Relaxed surfaces of KGaZnAs2 (Pnma)

Miller indices refer to the conventional cell with roughly a = 10.2 Å, b = 4.1 Å, c = 10.8 Å. A slab's termination, or an adsorbate's site, needn't be the most stable one. Unless it was free, the lattice is the bulk crystal's, which may come from another functional.

A (010) slab (24 As, 12 Ga, 12 K and 12 Zn atoms), relaxed in r2SCAN+rVV10:
60
Lattice="10.2338 0 0 0 10.6263 0 0 0 25.946" pbc="T T F"
As 0.337 1.493 7.637
As 5.454 3.82 7.637
K 7.555 6.994 7.566
K 2.438 8.945 7.566
As 1.308 5.721 7.74
As 6.425 10.218 7.74
Zn 3.69 5.428 8.034
Zn 8.807 10.512 8.034
Ga 5.036 1.537 8.147
Ga 10.153 3.776 8.147
As 4.831 6.926 9.703
As 9.948 9.014 9.703
Zn 1.025 0.611 9.847
Zn 6.142 4.702 9.847
Ga 0.348 6.619 9.83
Ga 5.465 9.32 9.83
As 3.623 0.452 9.874
As 8.74 4.861 9.874
K 7.746 1.926 10.078
K 2.629 3.387 10.078
Zn 4.011 5.931 11.847
Zn 9.128 10.009 11.847
As 1.462 5.783 11.93
K 7.568 7.095 11.883
K 2.451 8.844 11.883
As 6.579 10.156 11.93
Ga 4.77 1.329 11.959
As 0.255 1.6 11.993
As 5.371 3.713 11.993
Ga 9.887 3.984 11.959
As 3.655 0.47 14.016
As 8.772 4.843 14.016
Ga 0.347 6.642 13.987
As 4.862 6.913 13.953
As 9.979 9.027 13.953
Ga 5.464 9.297 13.987
Zn 1.106 0.618 14.099
K 7.782 1.782 14.063
K 2.666 3.531 14.063
Zn 6.223 4.695 14.099
K 7.605 7.239 15.868
K 2.488 8.7 15.868
Ga 4.769 1.306 16.116
Ga 9.886 4.007 16.116
As 1.494 5.765 16.072
Zn 4.092 5.924 16.099
Zn 9.209 10.016 16.099
As 6.611 10.174 16.072
As 0.286 1.613 16.243
As 5.403 3.701 16.243
Ga 0.08 6.851 17.799
Ga 5.197 9.089 17.799
Zn 1.427 0.114 17.912
Zn 6.544 5.199 17.912
As 3.809 0.408 18.206
As 8.926 4.905 18.206
As 4.78 6.806 18.309
As 9.897 9.133 18.309
K 7.796 1.681 18.38
K 2.679 3.632 18.38

A (100) slab (16 As, 8 Ga, 8 K and 8 Zn atoms), relaxed in r2SCAN+rVV10:
40
Lattice="4.1544 0 0 0 10.6263 0 0 0 35.8753" pbc="T T F"
K 1.039 8.888 8.061
As 1.039 5.749 8.609
Zn 3.116 0.582 9.666
Ga 3.116 6.528 9.8
As 1.039 1.645 9.951
Ga 1.039 4.072 10.449
As 3.116 8.922 10.607
Zn 1.039 10.032 11.442
As 3.116 4.815 11.686
K 3.116 1.853 12.848
K 1.039 7.074 12.844
As 1.039 10.174 13.941
Zn 3.116 4.731 14.218
Ga 3.116 9.274 15.038
As 1.039 3.734 15.129
As 3.116 6.91 15.621
Ga 1.039 1.372 15.739
Zn 1.039 5.921 16.503
As 3.116 0.466 16.834
K 3.116 3.526 17.855
K 1.039 8.839 18.02
As 1.039 5.779 19.041
Zn 3.116 0.608 19.373
Ga 3.116 6.685 20.136
As 1.039 1.597 20.254
As 3.116 9.047 20.746
Ga 1.039 3.961 20.838
Zn 1.039 10.044 21.657
As 3.116 4.861 21.934
K 3.116 1.761 23.031
K 1.039 7.166 23.027
As 1.039 10.128 24.189
Zn 3.116 4.719 24.433
As 1.039 3.609 25.268
Ga 3.116 9.385 25.426
As 3.116 6.958 25.925
Ga 1.039 1.215 26.075
Zn 1.039 5.895 26.209
As 3.116 0.436 27.267
K 3.116 3.575 27.814

A (101) slab (16 As, 8 Ga, 8 K and 8 Zn atoms), relaxed in r2SCAN+rVV10 with the first 17 atoms held:
40
Lattice="4.1544 0 0 0 14.7529 0 0 0 30.3806" pbc="T T F"
Zn 1.039 8.006 12.044
As 3.116 6.681 12.105
As 1.039 3.15 13.137
Ga 3.116 4.562 13.316
As 1.039 9.865 13.774
Ga 1.039 12.415 13.812
K 3.116 0.703 13.852
K 1.039 6.951 15.151
Ga 3.116 9.991 15.191
As 3.116 12.542 15.229
Ga 1.039 3.092 15.687
As 3.116 4.504 15.866
As 1.039 0.973 16.899
Zn 3.116 14.4 16.959
As 3.116 8.701 17.263
K 1.039 11.735 17.647
Zn 3.116 6.163 17.789
K 1.039 0.171 7.828
As 3.116 12.351 8.345
Ga 1.039 11.111 8.6
As 1.039 8.81 9.393
As 3.116 1.752 9.805
Zn 3.116 7.83 9.924
K 1.039 4.561 10.107
Zn 3.116 14.063 10.443
Zn 1.039 1.504 11.154
K 3.116 10.947 11.472
As 1.039 13.7 11.758
Zn 1.039 8.668 18.629
K 3.116 2.986 18.695
As 1.039 6.066 19.135
As 3.116 13.695 19.43
Zn 1.039 0.171 19.544
Ga 3.116 11.497 20.359
As 1.039 10.24 20.679
As 1.039 2.032 21.19
Ga 1.039 4.838 21.271
K 3.116 7.844 21.285
Ga 3.116 2.75 22.21
As 3.116 5.044 22.769

A (011) slab (24 As, 12 Ga, 12 K and 12 Zn atoms), relaxed in r2SCAN+rVV10:
60
Lattice="10.2338 0 0 0 11.4095 0 0 0 26.5433" pbc="T T F"
K 2.722 0.215 7.733
K 2.395 5.92 7.733
As 6.496 1.434 8.197
As 8.855 7.138 8.197
Zn 8.872 1.698 8.535
Zn 6.479 7.403 8.535
As 0.357 3.386 8.898
As 4.76 9.091 8.898
Ga 5.182 3.092 9.291
Ga 10.168 8.797 9.291
As 5.291 5.471 9.63
As 10.06 11.175 9.63
Ga 9.789 5.528 9.845
Ga 5.562 11.232 9.845
As 3.697 1.559 10.535
As 1.42 7.263 10.535
Zn 1.151 1.812 10.605
Zn 3.966 7.517 10.605
K 7.823 2.837 11.244
K 7.528 8.542 11.244
K 2.672 4.46 11.609
K 2.445 10.165 11.609
Zn 6.18 5.577 12.013
Zn 9.17 11.282 12.013
As 8.752 5.662 12.15
As 6.599 11.367 12.15
Ga 4.779 1.607 12.789
Ga 0.338 7.312 12.789
As 0.293 1.865 12.936
As 4.824 7.57 12.936
As 5.41 3.84 13.608
As 9.941 9.544 13.608
Ga 9.896 4.097 13.754
Ga 5.455 9.802 13.754
As 3.635 0.043 14.393
As 1.482 5.747 14.393
Zn 1.063 0.127 14.53
Zn 4.053 5.832 14.53
K 7.789 1.244 14.934
K 7.562 6.949 14.934
K 2.706 2.868 15.3
K 2.411 8.572 15.3
Zn 6.268 3.893 15.939
Zn 9.082 9.597 15.939
As 8.814 4.146 16.008
As 6.537 9.851 16.008
Ga 4.672 0.177 16.698
Ga 0.445 5.882 16.698
As 0.174 0.234 16.913
As 4.943 5.939 16.913
Ga 0.065 2.613 17.253
Ga 5.051 8.317 17.253
As 5.474 2.319 17.645
As 9.877 8.023 17.645
Zn 3.755 4.007 18.008
Zn 1.362 9.711 18.008
As 1.379 4.271 18.347
As 3.738 9.976 18.347
K 7.839 5.489 18.81
K 7.512 11.194 18.81

A (100) slab (32 As, 16 Ga, 16 K and 16 Zn atoms), relaxed in r2SCAN+rVV10:
80
Lattice="8.3088 0 0 0 10.6263 0 0 0 36.1801" pbc="T T F"
K 7.231 3.399 7.9
K 1.014 8.89 8.159
As 1.036 5.754 8.784
As 5.187 5.769 8.785
Zn 3.15 0.556 9.753
Zn 7.236 0.481 9.876
Ga 3.136 6.57 9.936
As 1.03 1.627 10.017
Ga 7.243 6.569 9.952
As 5.2 1.674 10.105
Ga 1.058 4.063 10.637
Ga 5.171 4.096 10.648
As 3.121 8.93 10.724
As 7.272 8.883 10.823
Zn 1.052 9.971 11.587
Zn 5.186 9.988 11.556
As 7.28 4.831 11.842
As 3.104 4.849 11.851
K 3.117 1.854 12.961
K 7.27 1.857 12.99
K 1.038 7.086 13.031
K 5.191 7.082 13.021
As 1.042 10.197 14.088
As 5.189 10.192 14.077
Zn 3.111 4.734 14.388
Zn 7.273 4.738 14.375
Ga 3.119 9.292 15.186
Ga 7.267 9.293 15.178
As 1.036 3.742 15.289
As 5.194 3.745 15.28
As 3.116 6.926 15.778
As 7.269 6.927 15.772
Ga 1.041 1.38 15.895
Ga 5.19 1.379 15.884
Zn 1.037 5.935 16.657
Zn 5.194 5.934 16.658
As 3.118 0.478 16.988
As 7.268 0.477 16.983
K 3.117 3.538 18.013
K 7.268 3.536 18.011
K 5.195 8.849 18.169
K 1.037 8.851 18.167
As 1.036 5.791 19.192
As 5.195 5.79 19.197
Zn 3.117 0.622 19.523
Zn 7.269 0.621 19.522
Ga 3.113 6.694 20.285
Ga 7.273 6.693 20.296
As 1.038 1.613 20.402
As 5.194 1.613 20.408
As 3.118 9.055 20.891
As 7.27 9.058 20.9
Ga 1.035 3.979 20.994
Ga 5.197 3.98 21.002
Zn 1.043 10.047 21.792
Zn 5.19 10.051 21.805
As 3.112 4.884 22.092
As 7.274 4.879 22.104
K 3.116 1.773 23.149
K 7.272 1.769 23.159
K 1.038 7.167 23.219
K 5.193 7.17 23.19
As 5.184 10.144 24.338
As 1.05 10.162 24.329
Zn 3.103 4.658 24.593
Zn 7.277 4.674 24.624
As 5.191 3.57 25.357
As 1.034 3.617 25.456
Ga 3.097 9.376 25.543
Ga 7.292 9.409 25.532
As 7.263 6.987 26.075
Ga 1.019 1.257 26.244
Ga 5.22 1.256 26.228
As 3.124 6.94 26.163
Zn 5.227 5.794 26.304
Zn 1.005 5.869 26.427
As 3.118 0.441 27.396
As 7.276 0.456 27.395
K 3.14 3.576 28.022
K 5.232 8.712 28.28
